Relaxed structures: I-43d Y2C3(100) on Fd-3m ZnGa2O4(100)

1 cell of Y2C3(100) on 2 of ZnGa2O4(100), with [001] along [001]; the film is strained by +1.2% and +1.2% in the plane and −0.3% along its normal. The learned potential PET-MAD placed the film on the substrate, for up to three pairs of terminations. DFT then relaxed up to 6 Å on each side of the interface, with the rest of the substrate held and the rest of the film rigid, and the same atoms of each slab alone.

The interface (36 C, 36 Ga, 72 O, 24 Y and 18 Zn atoms), relaxed in r2SCAN+rVV10:
186
Lattice="5.8848 5.8848 0 -5.8848 5.8848 0 0 0 46.08" pbc="T T F"
O 1.332 3.342 7.055
O 1.332 9.227 7.055
O -1.476 5.254 7.443
O 4.409 5.254 7.443
Ga -0.07 4.226 7.527
Ga -0.07 10.111 7.527
Zn 2.412 2.984 8.522
Zn 2.412 8.868 8.522
Ga -1.542 5.882 9.244
Ga 4.343 5.882 9.244
O -0.055 1.241 9.372
O -0.055 7.126 9.372
O 0.041 4.487 9.459
O -3.038 7.221 9.461
O 2.846 7.221 9.461
O 0.041 10.371 9.459
O -3.064 4.586 9.598
O 2.821 4.586 9.598
Ga -4.55 5.909 9.688
Ga 1.335 5.909 9.688
Zn -0.014 2.815 10.525
Zn -0.014 8.7 10.525
O -1.639 5.894 11.404
O 4.246 5.894 11.404
O -1.614 2.94 11.64
O 1.618 2.926 11.641
Ga -2.931 4.426 11.557
Ga 2.954 4.426 11.557
O -4.287 5.915 11.566
O 1.597 5.915 11.566
Ga -2.916 7.355 11.556
Ga 2.969 7.355 11.556
O -1.614 8.825 11.64
O 1.618 8.811 11.641
Zn -0.081 5.884 12.601
Zn 5.804 5.884 12.601
O -2.942 4.279 13.535
O 2.942 4.279 13.535
O -2.942 7.49 13.535
O 2.942 7.49 13.535
Ga -1.471 2.942 13.63
Ga 1.471 2.942 13.63
Ga -1.471 8.827 13.63
Ga 1.471 8.827 13.63
O 0 1.605 13.725
O 0 4.279 13.725
O 0 7.49 13.725
O 0 10.164 13.725
Zn -2.942 5.885 14.671
Zn 2.942 5.885 14.671
O -1.337 2.942 15.616
O 1.337 2.942 15.616
O -1.337 8.827 15.616
O 1.337 8.827 15.616
Ga 0 1.471 15.711
Ga 0 4.414 15.711
Ga 0 7.356 15.711
Ga 0 10.298 15.711
O -4.548 5.885 15.806
O -1.337 5.885 15.806
O 1.337 5.885 15.806
O 4.548 5.885 15.806
Zn -2.942 2.942 16.751
Zn 2.942 2.942 16.751
O 0 1.337 17.697
O 0 4.548 17.697
O 0 7.222 17.697
O 0 10.433 17.697
Ga -4.414 5.885 17.792
Ga -1.471 5.885 17.792
Ga 1.471 5.885 17.792
Ga 4.414 5.885 17.792
O -2.942 4.548 17.887
O 2.942 4.548 17.887
O -2.942 7.222 17.887
O 2.942 7.222 17.887
Zn 0 2.942 18.832
Zn 0 8.827 18.832
O -4.279 5.885 19.777
O -1.605 5.885 19.777
O 1.605 5.885 19.777
O 4.279 5.885 19.777
Ga -2.942 4.414 19.872
Ga 2.942 4.414 19.872
Ga -2.942 7.356 19.872
Ga 2.942 7.356 19.872
O -1.605 2.942 19.967
O 1.605 2.942 19.967
O -1.605 8.827 19.967
O 1.606 8.827 19.967
Zn -0.001 5.901 20.934
Zn -0.003 11.702 20.872
O -2.965 4.278 21.849
O 0 1.586 21.91
Ga -1.478 2.949 21.915
Ga 1.466 2.994 21.918
O 2.981 4.275 21.883
O -2.926 7.513 21.856
O 2.939 7.475 21.854
O -0.022 4.279 22.028
Ga -1.46 8.812 21.965
Ga 1.473 8.806 21.975
O -0.014 7.507 22.098
O -0.025 10.148 22.093
Zn -2.904 5.9 22.952
Zn 2.995 5.892 23.037
Ga 0.048 1.412 23.789
O 1.307 2.852 23.837
O -1.34 2.865 23.856
O 1.343 8.835 23.964
Ga -0.145 4.384 24.08
O 1.325 5.785 24.062
O -1.342 5.919 24.14
Ga 0.068 7.262 24.114
Ga 0.063 10.304 24.065
O -4.546 5.911 24.19
O 4.665 5.906 24.209
O -1.251 8.837 24.235
Zn 2.752 3.061 25.091
Zn -2.905 3.328 25.058
Ga -3.107 5.625 25.822
O 0.128 4.101 25.943
Ga 1.757 5.158 25.921
O 3.201 7.815 26.268
O -3.023 7.411 26.383
Y 4.487 6.174 26.504
C 0.825 6.626 26.823
O -0.038 10.303 26.794
Y -1.02 8.333 26.932
Y -0.417 4.205 28.071
C 0.642 6.838 28.105
Y 2.605 8.379 28.255
C -0.752 1.744 28.507
C -2.839 4.944 28.488
C 4.361 6.582 28.944
C -2.108 5.933 28.953
Y -3.823 7.741 28.98
C -1.7 9.09 29.068
Y 0.19 10.702 29.062
C 0.885 3.648 30.189
Y 2.647 5.466 30.2
Y -0.406 7.161 30.235
C -1.924 9.203 30.371
C 0.036 4.566 30.64
C 2.151 7.957 30.661
C 1.383 9.043 30.697
Y -0.87 1.905 31.04
C -4.72 6.4 30.963
Y -2.74 4.875 31.148
C -4.758 6.319 32.325
Y -3.325 8.363 32.305
Y -0.347 10.18 32.34
C 3.795 6.035 32.623
C -1.594 6.62 32.601
C 2.734 5.23 32.716
C -0.548 7.446 32.717
C -1.862 3.402 33.07
Y 0.254 4.899 33.096
Y 1.937 7.762 33.088
Y -0.366 1.312 34.327
Y -3.338 5.418 34.339
C -1.919 3.304 34.399
C -3.471 8.215 34.735
C -0.173 10.375 34.739
C 1.311 3.109 34.894
C 0.862 9.519 34.948
Y 3.2 4.843 35.144
C 1.078 6.329 35.132
Y -1.026 7.801 35.062
Y -0.34 4.28 36.313
Y 2.508 8.317 36.285
C 1.251 6.139 36.442
C -2.083 6.119 36.6
C 4.339 6.58 36.623
C -0.45 1.324 36.941
C -3.19 5.477 36.933
Y 1.897 1.998 37.145
C -1.951 9.43 37.228
Y 0.335 10.664 37.16
Y 2.548 5.476 38.341
Y -0.486 7.09 38.381
C 0.747 3.736 38.548
C 1.335 8.854 38.487
C -1.84 9.17 38.489
C 1.867 7.763 38.844
C 0.164 4.798 38.909

The strained slab of I-43d Y2C3(100) alone (36 C and 24 Y atoms), relaxed in r2SCAN+rVV10:
60
Lattice="5.8848 5.8848 0 -5.8848 5.8848 0 0 0 25.6" pbc="T T F"
Y 3.59 4.825 6.885
Y -1.286 7.57 6.939
C 1.602 5.818 7.339
C 0.596 6.554 7.754
Y 2.57 8.159 8.125
C -0.799 1.827 8.233
Y -0.377 4.224 8.153
C -2.864 4.644 8.222
C -2.46 5.908 8.242
C 4.536 6.49 8.323
C -1.772 9.113 8.695
Y -3.914 7.837 8.981
Y 0.27 10.575 8.978
Y 2.604 5.361 10.062
Y -0.409 7.196 10.091
C -1.884 9.181 10.091
C 0.753 3.617 10.376
C 0.055 4.78 10.447
C 2.171 7.761 10.437
C 1.44 8.908 10.443
C -4.772 6.253 10.774
Y -0.891 1.796 10.871
Y -2.756 4.808 10.893
Y -3.304 8.291 12.097
Y -0.341 10.119 12.108
C -4.74 6.243 12.15
C 3.814 5.973 12.421
C -1.574 6.559 12.399
C 2.754 5.168 12.514
C -0.528 7.385 12.515
C -1.842 3.34 12.868
Y 0.273 4.838 12.894
Y 1.956 7.701 12.886
Y -0.346 1.251 14.125
Y -3.319 5.356 14.137
C -1.899 3.242 14.197
C -3.452 8.153 14.533
C -0.153 10.313 14.536
C 1.33 3.047 14.692
C 0.881 9.458 14.746
Y 3.22 4.782 14.941
C 1.098 6.268 14.93
Y -1.006 7.74 14.86
Y -0.32 4.218 16.111
Y 2.527 8.256 16.083
C 1.271 6.077 16.24
C -2.064 6.058 16.398
C 4.358 6.518 16.421
C -0.43 1.263 16.739
C -3.171 5.416 16.731
Y 1.917 1.937 16.942
C -1.931 9.368 17.026
Y 0.354 10.603 16.958
Y 2.567 5.414 18.139
Y -0.466 7.029 18.179
C 0.767 3.674 18.346
C 1.355 8.793 18.285
C -1.82 9.109 18.287
C 1.887 7.702 18.642
C 0.183 4.736 18.707

The interface (36 C, 36 Ga, 72 O, 24 Y and 18 Zn atoms), relaxed in r2SCAN+rVV10:
186
Lattice="5.8848 5.8848 0 -5.8848 5.8848 0 0 0 46.08" pbc="T T F"
O 1.332 3.342 7.058
O 1.332 9.227 7.058
O -1.476 5.254 7.446
O 4.409 5.254 7.446
Ga -0.07 4.226 7.529
Ga -0.07 10.111 7.529
Zn 2.412 2.984 8.525
Zn 2.412 8.868 8.525
Ga -1.542 5.882 9.246
Ga 4.343 5.882 9.246
O -0.055 1.241 9.375
O -0.055 7.126 9.375
O 0.041 4.487 9.461
O -3.038 7.221 9.463
O 2.846 7.221 9.463
O 0.041 10.371 9.461
O -3.064 4.586 9.601
O 2.821 4.586 9.601
Ga -4.55 5.909 9.691
Ga 1.335 5.909 9.691
Zn -0.014 2.815 10.528
Zn -0.014 8.7 10.528
O -1.639 5.894 11.407
O 4.246 5.894 11.407
O -1.614 2.94 11.643
O 1.618 2.926 11.643
Ga -2.931 4.426 11.559
Ga 2.954 4.426 11.559
O -4.287 5.915 11.569
O 1.597 5.915 11.569
Ga -2.916 7.355 11.558
Ga 2.969 7.355 11.558
O -1.614 8.825 11.643
O 1.618 8.811 11.643
Zn -0.081 5.884 12.603
Zn 5.804 5.884 12.603
O -2.942 4.279 13.538
O 2.942 4.279 13.538
O -2.942 7.49 13.538
O 2.942 7.49 13.538
Ga -1.471 2.942 13.633
Ga 1.471 2.942 13.633
Ga -1.471 8.827 13.633
Ga 1.471 8.827 13.633
O 0 1.605 13.728
O 0 4.279 13.728
O 0 7.49 13.728
O 0 10.164 13.728
Zn -2.942 5.885 14.673
Zn 2.942 5.885 14.673
O -1.337 2.942 15.619
O 1.337 2.942 15.619
O -1.337 8.827 15.619
O 1.337 8.827 15.619
Ga 0 1.471 15.714
Ga 0 4.414 15.714
Ga 0 7.356 15.714
Ga 0 10.298 15.714
O -4.548 5.885 15.809
O -1.337 5.885 15.809
O 1.337 5.885 15.809
O 4.548 5.885 15.809
Zn -2.942 2.942 16.754
Zn 2.942 2.942 16.754
O 0 1.337 17.699
O 0 4.548 17.699
O 0 7.222 17.699
O 0 10.433 17.699
Ga -4.414 5.885 17.794
Ga -1.471 5.885 17.794
Ga 1.471 5.885 17.794
Ga 4.414 5.885 17.794
O -2.942 4.548 17.889
O 2.942 4.548 17.889
O -2.942 7.222 17.889
O 2.942 7.222 17.889
Zn 0 2.942 18.834
Zn 0 8.827 18.834
O -4.279 5.885 19.78
O -1.605 5.885 19.78
O 1.605 5.885 19.78
O 4.279 5.885 19.78
Ga -2.942 4.414 19.875
Ga 2.942 4.414 19.875
Ga -2.942 7.356 19.875
Ga 2.942 7.356 19.875
O -1.605 2.942 19.97
O 1.605 2.942 19.97
O -1.605 8.827 19.97
O 1.606 8.827 19.97
Zn 0 5.822 20.888
Zn -0.006 11.689 20.894
O 0.011 1.59 21.924
Ga -1.473 2.925 21.935
Ga 1.483 2.944 21.936
O -2.931 4.288 21.896
O 2.934 4.284 21.877
O -2.924 7.482 21.859
O 2.926 7.495 21.861
Ga 1.452 8.863 21.935
O -0.004 7.469 21.957
Ga -1.475 8.848 21.962
O -0.005 4.255 22.079
O -0.015 10.14 22.083
Zn -2.878 5.922 23.057
Zn 2.947 5.896 23.073
Ga 0.045 1.306 23.801
Ga 0.053 7.226 23.825
O -1.323 2.836 23.939
O 1.318 2.807 23.89
O 1.273 8.751 23.906
O -1.314 8.717 23.967
Ga 0.035 4.316 24.101
O 4.599 5.917 24.082
O -1.24 5.847 24.209
O 1.325 5.842 24.248
O -4.499 5.851 24.206
Ga -0.137 10.265 24.256
Zn -3.014 3.326 24.786
Zn 2.948 2.969 25.113
O 0.049 4.069 26.058
O 0.062 10.387 26.092
Ga -4.273 5.761 26.21
O -2.887 7.267 26.223
Ga 1.96 4.842 26.266
C -2.999 4.19 26.55
Y -1.158 5.931 26.589
Y -1.139 2.358 26.913
O 1.119 6.011 27.432
C 2.462 9.16 27.451
C 0.611 0.969 27.776
Y -0.123 9.936 28.229
Y -3.108 8.128 28.345
C -4.523 6.045 28.499
C 3.305 4.585 28.658
C -0.715 7.599 28.685
C 3.836 5.743 28.911
C -1.293 6.429 28.991
Y 2.086 7.501 29.015
C -1.463 3.05 29.138
Y 0.477 4.664 29.198
Y -3.073 5.202 30.195
Y -0.242 1.045 30.29
C -1.78 3.031 30.407
C 1.546 2.866 30.738
C -3.539 7.688 30.745
C 0.225 10.363 30.735
C 0.965 9.278 30.821
C 1.244 6.016 31.069
Y 3.301 4.614 31.234
Y -0.725 7.521 31.2
Y -0.128 4.032 32.374
C 1.3 6.061 32.434
Y 2.689 8.109 32.376
C -1.907 5.777 32.716
C 4.474 6.363 32.694
C -0.364 1.304 32.81
C -2.967 4.972 32.809
Y -3.764 7.505 33.181
C -1.678 9.029 33.162
Y 0.437 10.527 33.189
Y 2.71 5.168 34.427
Y -0.185 6.931 34.409
C -1.791 8.891 34.494
C 0.088 4.437 34.828
C 2.597 7.871 34.803
C 1.516 8.703 34.826
C 0.952 3.405 35.01
Y -2.561 4.539 35.069
Y -0.791 1.563 35.358
C -4.369 5.963 35.805
Y -3.211 8.226 36.363
Y -0.075 9.892 36.403
C 3.876 5.599 36.753
C -4.961 6.475 36.952
C -0.208 7.097 37.035
C -1.901 3.483 37.064
C 2.702 5.046 37.083
Y 0.331 4.625 37.2
Y 2.18 7.568 37.163
C -1.391 6.62 37.272
C -1.39 2.734 38.002
Y -3.215 5.24 38.105
Y -0.552 0.632 38.635
C 1.103 9.249 38.601
C 0.433 10.223 39.048

The strained slab of I-43d Y2C3(100) alone (36 C and 24 Y atoms), relaxed in r2SCAN+rVV10:
60
Lattice="5.8848 5.8848 0 -5.8848 5.8848 0 0 0 25.6" pbc="T T F"
C 2.556 8.337 6.498
C 1.508 8.92 6.898
Y -1.105 1.638 7.14
Y -2.426 4.685 7.298
C -4.973 6.549 7.707
C -4.125 5.854 8.42
Y -0.113 10.017 8.409
Y -3.082 8.164 8.502
C 3.245 4.679 8.559
C 3.841 5.867 8.638
C -1.062 6.405 8.605
C -0.662 7.651 8.606
C -1.743 3.263 9.034
Y 2.165 7.665 9.177
Y 0.449 4.511 9.278
Y -0.098 1.049 10.389
C -1.491 3.136 10.391
Y -2.986 5.136 10.431
C 1.707 2.85 10.743
C -3.438 7.6 10.79
C 1.044 9.284 10.778
C 0.309 10.426 10.763
C 1.317 6.035 11.088
Y 3.362 4.656 11.211
Y -0.655 7.527 11.215
Y -0.051 4.022 12.408
Y 2.767 8.1 12.41
C 1.378 6.051 12.468
C 4.552 6.353 12.729
C -0.287 1.294 12.845
C -2.889 4.963 12.844
C -1.829 5.768 12.751
Y -3.687 7.495 13.216
C -1.601 9.02 13.197
Y 0.515 10.517 13.224
Y -0.107 6.922 14.444
Y 2.788 5.159 14.462
C -1.713 8.882 14.529
C 2.675 7.862 14.838
C 0.166 4.428 14.862
C 1.593 8.694 14.86
C 1.03 3.395 15.044
Y -2.483 4.53 15.104
Y -0.714 1.554 15.392
C -4.291 5.953 15.84
Y -3.134 8.217 16.398
Y 0.003 9.882 16.438
C 3.954 5.59 16.787
C -4.883 6.466 16.987
C -1.823 3.474 17.099
C 2.78 5.036 17.118
C -0.13 7.088 17.069
Y 0.409 4.615 17.235
Y 2.258 7.559 17.197
C -1.314 6.611 17.307
C -1.312 2.724 18.037
Y -3.137 5.23 18.14
C 1.18 9.24 18.636
Y -0.474 0.623 18.67
C 0.511 10.213 19.083

The interface (36 C, 36 Ga, 72 O, 24 Y and 18 Zn atoms), relaxed in r2SCAN+rVV10:
186
Lattice="5.8848 5.8848 0 -5.8848 5.8848 0 0 0 44.8" pbc="T T F"
O 1.43 2.676 6.582
O -1.661 3.878 6.602
O 1.43 8.561 6.582
O -1.661 9.763 6.602
Ga -0.043 3.439 6.945
Ga -0.043 9.323 6.945
Zn -2.963 2.997 7.638
Zn 2.922 2.997 7.638
O -0.057 1.24 8.74
O 0.058 4.543 8.691
O -0.058 7.125 8.74
O 0.058 10.428 8.691
O -2.989 4.616 8.946
O 2.896 4.616 8.946
Ga -1.454 5.833 8.888
Ga 4.431 5.833 8.888
Ga -4.465 5.943 8.943
Ga 1.42 5.943 8.943
O -2.935 7.192 8.864
O 2.95 7.193 8.864
Zn 0.006 2.873 9.869
Zn 0.006 8.758 9.869
O -1.612 5.873 10.848
O 4.273 5.873 10.848
Ga -2.958 4.418 10.919
Ga 2.927 4.418 10.919
O -4.28 5.912 10.876
O 1.605 5.912 10.876
Ga -2.922 7.365 10.901
Ga 2.963 7.365 10.901
O -1.606 2.945 10.995
O 1.61 2.937 10.998
O -1.606 8.83 10.995
O 1.61 8.822 10.998
Zn -0.013 5.886 11.984
Zn 5.872 5.886 11.984
O -2.942 4.279 12.896
O 2.942 4.279 12.896
O -2.942 7.49 12.896
O 2.942 7.49 12.896
Ga -1.471 2.942 12.991
Ga 1.471 2.942 12.991
Ga -1.471 8.827 12.991
Ga 1.471 8.827 12.991
O 0 1.605 13.086
O 0 4.279 13.086
O 0 7.49 13.086
O 0 10.164 13.086
Zn -2.942 5.885 14.031
Zn 2.942 5.885 14.031
O -1.337 2.942 14.976
O 1.337 2.942 14.976
O -1.337 8.827 14.976
O 1.337 8.827 14.976
Ga 0 1.471 15.071
Ga 0 4.414 15.071
Ga 0 7.356 15.071
Ga 0 10.298 15.071
O -4.548 5.885 15.166
O -1.337 5.885 15.166
O 1.337 5.885 15.166
O 4.548 5.885 15.166
Zn -2.942 2.942 16.111
Zn 2.942 2.942 16.111
O 0 1.337 17.057
O 0 4.548 17.057
O 0 7.222 17.057
O 0 10.433 17.057
O -2.942 4.548 17.247
O 2.942 4.548 17.247
Ga -4.414 5.885 17.152
Ga -1.471 5.885 17.152
Ga 1.471 5.885 17.152
Ga 4.414 5.885 17.152
O -2.942 7.222 17.247
O 2.942 7.222 17.247
Zn 0 2.942 18.192
Zn 0 8.827 18.192
O -4.279 5.885 19.137
O -1.605 5.885 19.137
O 1.605 5.885 19.137
O 4.279 5.885 19.137
Ga -2.942 4.414 19.232
Ga 2.942 4.414 19.232
Ga -2.942 7.356 19.232
Ga 2.942 7.356 19.232
O -1.605 2.942 19.327
O 1.605 2.942 19.327
O -1.605 8.827 19.327
O 1.606 8.827 19.327
Zn 0.003 5.859 20.214
Zn 0.001 0.028 20.317
O -2.937 4.258 21.23
O 2.946 4.274 21.236
O -2.932 7.498 21.198
O 2.959 7.479 21.204
Ga -1.449 2.871 21.327
Ga 1.466 2.906 21.343
O -0.009 4.256 21.332
O -0.017 7.511 21.272
Ga -1.487 8.834 21.265
Ga 1.483 8.832 21.306
O 0.028 1.606 21.472
O -0.013 10.167 21.484
Zn -2.838 5.864 22.317
Zn 3.048 5.886 22.395
Ga -0.025 4.493 23.228
Ga -0.01 7.277 23.165
O 1.334 8.668 23.248
O -1.371 8.689 23.307
O -1.34 3.001 23.369
O 1.256 3.08 23.373
O -1.228 5.891 23.441
O 1.346 5.941 23.407
Ga -0.204 10.212 23.442
O 4.621 5.972 23.542
Ga 0.024 1.554 23.718
O -4.029 6.505 23.689
Zn -2.944 8.202 24.398
Zn 2.896 8.785 24.418
Ga -4.588 5.276 25.018
O 2.763 4.463 25.188
Ga 1.534 6.061 25.352
O -3.127 4.372 25.79
O 2.967 7.309 25.784
C 0.293 1.271 25.907
Y 4.403 5.529 26.058
O -2.802 7.859 26.423
Y 1.376 3.453 26.504
C -0.197 1.573 27.189
Y -2.212 2.97 27.393
Y -3.822 6.037 27.501
C 0.806 9.043 27.795
C 0.11 10.13 27.873
C -1.432 5.454 27.951
C -0.393 4.723 28.126
C 2.747 4.45 28.317
Y -1.678 8.354 28.264
Y 1.296 6.591 28.371
Y 4.867 5.973 29.445
Y 0.729 3.032 29.604
C 2.691 4.699 29.634
C 3.04 7.812 29.738
C -1.706 2.593 29.909
C -4.294 6.258 29.908
C -3.334 7.211 29.962
C -0.16 7.459 30.285
Y -1.611 5.442 30.427
Y 1.252 9.526 30.359
Y 1.868 6.008 31.581
C -0.157 7.478 31.645
Y -2.178 8.915 31.598
C 0.136 4.277 31.885
C -0.45 10.658 31.907
C 0.961 3.231 32.002
C 4.63 5.834 32
Y -1.586 2.43 32.38
C -3.083 4.545 32.354
Y -4.607 6.631 32.372
Y -1.067 6.022 33.623
Y 0.712 8.934 33.611
C -3.181 4.602 33.683
C 1.73 6.155 34.019
C -1.995 8.741 34.023
C 2.508 7.258 34.178
C -2.85 7.707 34.233
Y 1.317 3.709 34.346
C -0.156 1.605 34.416
Y 4.243 5.368 34.428
Y -2.205 3.023 35.597
Y -4.052 6.06 35.569
C -0.346 1.432 35.726
C -0.366 4.767 35.884
C 0.095 10.114 35.907
C -1.007 5.874 36.217
C 0.724 9.018 36.225
Y 1.398 6.671 36.429
Y -1.705 8.233 36.444
C 2.945 4.634 36.512
Y 4.876 6.021 37.625
Y 0.606 3.169 37.666
C 2.686 4.523 37.773
C -3.515 7.233 37.771
C 3.136 7.821 37.833
C -4.606 6.701 38.128
C -1.687 2.519 38.193
